Relaxed surfaces of Na2N2H6Te (C2/m)

Miller indices refer to the conventional cell with roughly a = 8.9 Å, b = 5.5 Å, c = 7.2 Å, beta = 115.5°. A slab's termination, or an adsorbate's site, needn't be the most stable one. Unless it was free, the lattice is the bulk crystal's, which may come from another functional.

A (001) slab (12 H, 4 N, 4 Na and 2 Te atoms), relaxed in r2SCAN+rVV10:
22
Lattice="5.1786 0 0 -2.3618 4.6086 0 0 0 29.5644" pbc="T T F"
H 4.197 0.6 7.428
N 4.14 0.635 8.438
H 3.253 0.218 8.712
H 4.107 1.614 8.712
Na -2.272 4.554 10.455
Te 0.228 3.026 11.381
Na 2.736 1.493 12.339
H -0.443 1.227 14.186
H -0.664 3.571 14.18
H 1.523 4.444 14.186
N 3.821 0.83 14.382
N -0.83 3.672 15.183
H 1.468 0.059 15.379
H 3.655 0.931 15.385
H 3.434 3.276 15.379
Na 0.255 3.009 17.225
Te 2.763 1.476 18.183
Na -2.277 4.557 19.11
H -1.116 2.888 20.852
H -0.262 4.285 20.852
N -1.149 3.868 21.127
H -1.206 3.902 22.137

A (001) slab (12 H, 4 N, 4 Na and 2 Te atoms), relaxed in r2SCAN+rVV10 with the first 10 atoms held:
22
Lattice="5.1786 0 0 -2.3618 4.6086 0 0 0 27.5341" pbc="T T F"
Na 2.719 1.504 11.332
H -0.43 1.229 13.159
H -0.67 3.575 13.158
H 1.527 4.431 13.159
N 3.825 0.827 13.361
N -0.834 3.675 14.173
H 1.464 0.071 14.376
H 3.661 0.927 14.376
H 3.421 3.273 14.376
Na 0.272 2.999 16.202
H -0.707 1.395 6.81
H 1.252 4.602 6.81
N 4.097 0.661 7.4
H 3.384 1.097 7.979
Na -2.298 4.569 9.432
Te 0.218 3.032 10.353
Te 2.773 1.47 17.181
Na -2.252 4.541 18.102
H -0.393 3.406 19.555
N -1.106 3.841 20.135
H -1.48 3.107 20.724
H -0.623 4.509 20.724

A (110) slab (18 H, 6 N, 6 Na and 3 Te atoms), relaxed in r2SCAN+rVV10:
33
Lattice="5.1786 0 0 -2.5716 6.9433 0 0 0 28.805" pbc="T T F"
H 0.696 3.367 7.157
N 0.726 3.524 8.159
H 1.714 3.579 8.396
H 0.403 2.645 8.576
Na 0.042 5.726 8.946
Te 0.048 0.074 9.944
H 0.722 3.147 10.849
H 1.798 4.409 10.887
Na 2.715 1.346 11.239
N 1.603 3.47 11.242
H -1.27 4.55 11.925
H 1.455 3.561 12.244
N -1.335 4.578 12.938
Na -2.408 6.731 13.119
H 3.682 3.622 13.261
H -0.425 4.867 13.287
Te 2.817 1.043 14.403
H 3.487 4.162 15.518
H -0.62 5.408 15.544
Na 0.292 2.299 15.686
N -0.782 4.452 15.867
H 1.607 5.469 16.561
H -0.847 4.48 16.88
Na 2.919 0.741 17.566
N 1.459 5.56 17.563
H 1.264 4.621 17.918
H 2.34 5.882 17.956
Te 0.407 2.012 18.861
Na 3.02 3.304 19.859
H 2.659 6.385 20.229
H 1.348 5.451 20.409
N 2.336 5.506 20.646
H 2.366 5.663 21.648

A (111) slab (24 H, 8 N, 8 Na and 4 Te atoms), relaxed in r2SCAN+rVV10 with the first 20 atoms held:
44
Lattice="5.1786 0 0 0.2452 9.1616 0 0 0 27.2957" pbc="T T F"
H 0.64 3.267 11.411
H 3.924 4.946 11.444
Na 2.754 7.429 11.453
N 1.563 3.687 11.571
Te 0 0 11.947
N 3.861 5.474 12.323
Na 2.67 1.733 12.44
H 1.5 4.216 12.449
H 4.784 5.895 12.483
H 3.697 4.793 13.082
H 4.544 7.478 14.214
H 3.457 6.376 14.813
H 1.562 8.055 14.847
Na 0.147 1.376 14.855
N 4.38 6.796 14.973
Te 2.817 3.109 15.349
N 1.499 8.583 15.725
Na 0.308 4.842 15.842
H 4.317 7.325 15.851
H 2.422 9.004 15.885
H 4.084 0.465 6.588
N 3.93 0.177 7.548
H 3.452 8.616 7.533
H 3.545 0.976 8.042
H 0.984 1.633 8.019
Na 5.223 4.534 8.226
Te 2.657 6.054 8.639
N 0.868 2.311 8.767
H 1.795 2.671 8.988
Na 5.336 7.836 9.08
H 0.576 1.764 9.582
H 1.736 4.368 10.827
H 1.326 7.902 16.469
H 2.241 1.345 17.714
Na 2.904 4.435 18.215
H 1.022 0.438 18.307
N 1.948 0.798 18.529
Te 0.405 6.216 18.657
Na 3.017 7.737 19.07
H 1.833 1.476 19.276
H 4.45 2.133 19.254
N 4.065 2.932 19.748
H 4.789 3.655 19.763
H 3.912 2.644 20.707

A (010) slab (24 H, 8 N, 8 Na and 4 Te atoms), relaxed in r2SCAN+rVV10 with the first 22 atoms held:
44
Lattice="7.4042 0 0 3.5972 8.0721 0 0 0 24.5708" pbc="T T F"
H 4.71 0.766 10.111
H 6.292 7.306 10.111
N 4.76 1.377 10.935
Na 7.142 1.736 10.935
H 3.911 1.965 10.935
Te 1.799 4.036 10.935
H 7.09 6.107 10.935
Na 3.86 6.336 10.935
N 6.241 6.695 10.935
H 4.71 0.766 11.76
H 6.292 7.306 11.76
H 4.493 3.27 12.811
H 6.508 4.802 12.811
Te 0 0 13.636
H 5.292 2.071 13.636
Na 2.061 2.3 13.636
N 4.443 2.659 13.636
N 6.559 5.413 13.636
Na 8.94 5.772 13.636
H 5.71 6.001 13.636
H 4.493 3.27 14.46
H 6.508 4.802 14.46
H 4.554 2.969 7.019
H 6.447 5.103 7.019
N 4.427 2.49 7.904
N 6.574 5.582 7.904
H 5.18 1.794 7.95
H 5.822 6.278 7.95
Te 0 0 8.377
Na 2.15 2.039 8.526
Na 8.852 6.033 8.526
H 4.639 3.175 8.625
H 6.362 4.897 8.625
H 4.563 0.861 15.946
H 6.438 7.211 15.946
Na 7.053 1.997 16.045
Na 3.948 6.075 16.045
Te 1.799 4.036 16.194
H 4.023 2.242 16.621
H 6.978 5.83 16.621
N 4.776 1.546 16.667
N 6.225 6.526 16.667
H 4.648 1.067 17.552
H 6.353 7.005 17.552

A (001) slab (18 H, 6 N, 6 Na and 3 Te atoms), relaxed in r2SCAN+rVV10 with the first 19 atoms held:
33
Lattice="5.1786 0 0 -2.3618 4.6086 0 0 0 36.3275" pbc="T T F"
H -0.43 1.229 14.174
H -0.67 3.575 14.173
H 1.527 4.431 14.174
N 3.825 0.827 14.376
N -0.834 3.675 15.188
H 1.464 0.071 15.391
H 3.661 0.927 15.391
H 3.421 3.273 15.391
Na 0.272 2.999 17.217
Te 2.781 1.465 18.164
Na -2.25 4.541 19.11
H 1.901 2.003 20.936
H -1.08 2.859 20.937
H -0.221 4.266 20.937
N -1.144 3.864 21.139
N 1.737 2.103 21.951
H 0.814 1.701 22.154
H 1.674 3.108 22.154
H -1.307 3.964 22.154
H 4.197 0.6 7.428
N 4.14 0.635 8.438
H 3.253 0.218 8.712
H 4.107 1.614 8.712
Na -2.272 4.554 10.455
Te 0.228 3.026 11.381
Na 2.736 1.493 12.339
Na 2.826 1.438 23.988
Te -2.206 4.513 24.946
Na 0.294 2.985 25.873
H 1.456 1.316 27.616
H 2.309 2.713 27.616
N 1.422 2.296 27.89
H 1.365 2.331 28.9
